Relaxed surfaces of YScZr4V6N6 (Pmm2)

Miller indices refer to the conventional cell with roughly a = 11.4 Å, b = 12.8 Å, c = 6.5 Å. A slab's termination, or an adsorbate's site, needn't be the most stable one. Unless it was free, the lattice is the bulk crystal's, which may come from another functional.

A (100) slab (24 N, 4 Sc, 24 V, 4 Y and 16 Zr atoms), relaxed in r2SCAN with the first 17 atoms held:
72
Lattice="6.4533 0 0 0 12.8387 0 0 0 24.4539" pbc="T T F"
V 1.64 1.653 12.039
V 4.813 1.66 12.036
V 4.839 4.774 11.967
V 1.614 4.922 11.993
V 1.614 7.917 11.993
V 4.839 8.065 11.967
V 1.64 11.186 12.039
V 4.813 11.179 12.036
V 0.001 0 13.346
V 3.227 0 13.346
V 0.023 3.254 13.346
V 3.205 3.261 13.346
N 1.614 6.419 13.346
V 3.496 6.419 13.346
V 6.185 6.419 13.346
V 0.023 9.585 13.346
V 3.205 9.578 13.346
Y 1.627 1.698 7.587
Y 4.827 1.699 7.589
Y 1.627 11.14 7.587
Y 4.827 11.14 7.589
N 3.226 0 7.714
N 0.001 3.347 7.744
N 3.226 3.305 7.723
N 0.001 9.492 7.744
N 3.226 9.534 7.723
Sc 1.606 4.884 7.806
Sc 4.846 4.883 7.796
N 3.228 6.419 7.785
N 6.451 6.419 7.788
Sc 1.606 7.955 7.806
Sc 4.846 7.956 7.796
N 1.61 1.61 9.929
N 4.844 1.607 9.926
N 1.613 4.814 9.932
N 4.839 4.821 9.913
N 1.613 8.025 9.932
N 4.839 8.017 9.913
N 1.61 11.229 9.929
N 4.844 11.232 9.927
Zr 3.228 0 10
Zr 0.003 3.213 10.03
Zr 3.223 3.22 10.035
Zr 0.001 6.419 10.042
Zr 3.223 6.419 10.035
Zr 0.003 9.626 10.03
Zr 3.223 9.619 10.035
Zr 0 0 10.179
V 1.613 1.594 14.666
V 4.841 1.602 14.67
V 4.839 4.756 14.687
V 1.614 4.892 14.654
V 1.614 7.947 14.654
V 4.839 8.083 14.687
V 1.613 11.244 14.665
V 4.841 11.237 14.67
Zr 0.006 3.219 16.545
Zr 3.221 3.22 16.547
Zr 0.002 6.419 16.539
Zr 3.227 6.419 16.538
Zr 0.007 9.619 16.545
Zr 3.221 9.619 16.547
Zr 3.229 0 16.572
Zr 6.452 0 16.57
N 1.613 1.599 16.748
N 4.84 1.588 16.749
N 1.614 4.794 16.734
N 1.614 8.045 16.734
N 1.614 11.239 16.748
N 4.841 11.25 16.749
N 4.841 4.808 16.763
N 4.841 8.03 16.763
